Relaxed structures: ZnO/Mg0.375Zn0.625O on Al0.5625Ga0.4375N(10−10)

Each layer is strained to the substrate's lattice, and an alloy is one quasirandom cell.

Bulk ZnO, strained in its (10-10) plane (ZnO), relaxed in r2SCAN+rVV10:
{"group": "P2_1", "cell": {"a": 3.137, "b": 5.062, "c": 3.292, "beta": 118.45}, "sites": [["O", "2a", 0.3401, 0.3683, 0.6803], ["Zn", "2a", 0.3372, 0.7567, 0.6742]]}

Bulk Mg0.375Zn0.625O, strained in its (10-10) plane (6 Mg, 16 O and 10 Zn atoms), relaxed in r2SCAN+rVV10:
32
Lattice="10.124 0 0 0 6.274 0 0 -3.137 5.7841" pbc="T T T"
Zn 3.777 1.546 0.947
O 0.63 1.564 0.936
O 5.756 1.559 0.933
Mg 8.797 1.584 0.939
O 0.641 4.709 0.929
O 5.751 4.716 0.92
Mg 8.808 4.688 0.93
Zn 3.773 4.717 0.951
Mg 1.212 0.001 1.931
Zn 1.232 3.136 1.941
O 3.165 -0.005 1.97
Zn 6.328 -0.011 1.979
O 8.305 -0.003 1.952
O 3.206 3.131 1.964
Zn 6.296 3.149 1.955
O 8.267 3.14 1.957
O 0.697 0.001 3.815
Mg 3.745 -0.019 3.827
O 5.697 0.01 3.823
Zn 8.837 0.018 3.844
O 0.648 3.133 3.82
Zn 3.762 3.138 3.841
O 5.739 3.138 3.824
Mg 8.811 3.141 3.824
Zn 6.3 -1.552 4.83
O 8.271 -1.568 4.849
Mg 6.278 1.567 4.827
O 8.233 1.587 4.85
Zn 1.226 -1.577 4.862
O 3.201 -1.57 4.864
Zn 1.246 1.573 4.856
O 3.226 1.552 4.855

A superlattice of the two layers (12 Mg, 64 O and 52 Zn atoms), relaxed in r2SCAN:
128
Lattice="10.124 0 0 0 6.274 0 0 0 23.1469" pbc="T T T"
O 0.664 1.568 0.921
Zn 3.762 1.565 0.931
O 5.732 1.569 0.922
Zn 8.818 1.572 0.929
O 0.667 4.707 0.915
Zn 3.765 4.707 0.94
O 5.733 4.704 0.917
Zn 8.822 4.704 0.916
Zn 1.23 3.138 1.949
Zn 6.291 6.269 1.949
Zn 1.229 0 1.951
O 3.195 0.001 1.964
O 3.196 3.134 1.962
Zn 6.29 3.142 1.953
O 8.26 3.142 1.958
O 8.261 6.273 1.955
O 0.667 0 3.82
Zn 3.762 0 3.834
O 5.729 0.001 3.82
Zn 8.824 0 3.827
O 0.668 3.138 3.819
Zn 3.761 3.137 3.833
O 5.728 3.137 3.822
Zn 8.825 3.138 3.829
Zn 1.231 1.569 4.849
Zn 6.294 1.568 4.847
Zn 1.232 4.706 4.85
Zn 6.294 4.706 4.847
O 3.197 1.569 4.862
O 8.262 1.569 4.857
O 3.198 4.705 4.862
O 8.261 4.707 4.858
O 0.667 1.569 6.72
Zn 3.76 1.569 6.733
O 5.727 1.569 6.716
Zn 8.824 1.569 6.728
O 0.668 4.706 6.721
Zn 3.76 4.705 6.733
O 5.727 4.706 6.717
Zn 8.824 4.706 6.728
Zn 6.293 0 7.743
Zn 6.292 3.137 7.744
Zn 1.229 0 7.752
O 3.196 0 7.761
O 8.259 0.001 7.755
Zn 1.23 3.137 7.75
O 3.197 3.137 7.763
O 8.258 3.138 7.754
O 0.666 0 9.624
Zn 3.754 0 9.632
O 5.721 0.001 9.61
Zn 8.819 0.001 9.626
O 0.664 3.137 9.62
Zn 3.756 3.136 9.634
O 5.723 3.137 9.614
Zn 8.817 3.138 9.625
Zn 6.294 1.567 10.633
Zn 6.294 4.707 10.632
Zn 1.225 1.572 10.658
O 3.195 1.568 10.666
O 8.262 1.569 10.662
Zn 1.225 4.702 10.658
O 3.195 4.705 10.664
O 8.262 4.706 10.664
O 0.633 1.56 12.519
Zn 3.772 1.553 12.533
O 5.746 1.56 12.515
Mg 8.805 1.579 12.529
O 0.634 4.714 12.52
Zn 3.767 4.716 12.531
O 5.743 4.714 12.514
Mg 8.807 4.696 12.531
Mg 1.224 0.001 13.509
O 8.297 0.001 13.54
Zn 1.224 3.136 13.522
O 3.199 3.135 13.548
Zn 6.299 3.139 13.539
O 8.27 3.137 13.542
O 3.171 6.271 13.556
Zn 6.324 6.272 13.563
O 0.696 0.003 15.386
O 5.697 0.011 15.408
Zn 8.836 0.014 15.429
O 0.643 3.135 15.4
Zn 3.76 3.138 15.422
O 5.74 3.127 15.409
Mg 8.812 3.136 15.408
Mg 3.747 6.261 15.411
Zn 1.241 1.573 16.432
O 3.222 1.552 16.434
Mg 6.289 1.56 16.414
O 8.237 1.586 16.437
Zn 1.223 4.702 16.435
O 3.198 4.71 16.437
Zn 6.301 4.717 16.407
O 8.273 4.699 16.435
O 0.638 1.577 18.289
Zn 3.779 1.58 18.311
O 5.757 1.574 18.286
Mg 8.809 1.555 18.3
O 0.63 4.696 18.295
Zn 3.778 4.686 18.303
O 5.756 4.697 18.294
Mg 8.8 4.721 18.308
Zn 6.301 0.006 19.325
O 8.275 0.004 19.327
Mg 1.226 3.137 19.283
O 3.173 3.134 19.33
Zn 6.328 3.128 19.342
O 8.303 3.135 19.315
Zn 1.229 6.273 19.292
O 3.204 6.269 19.32
Zn 3.768 0 21.195
Mg 8.822 0.001 21.193
O 0.702 3.139 21.16
Mg 3.754 3.126 21.184
Zn 8.848 3.149 21.204
O 5.702 3.151 21.188
O 0.649 6.272 21.169
O 5.747 6.261 21.195
Zn 1.233 1.562 22.201
O 3.204 1.572 22.205
Zn 6.296 1.582 22.195
O 8.267 1.566 22.201
Zn 1.248 4.714 22.197
O 3.224 4.69 22.206
Mg 6.291 4.694 22.205
O 8.238 4.718 22.197
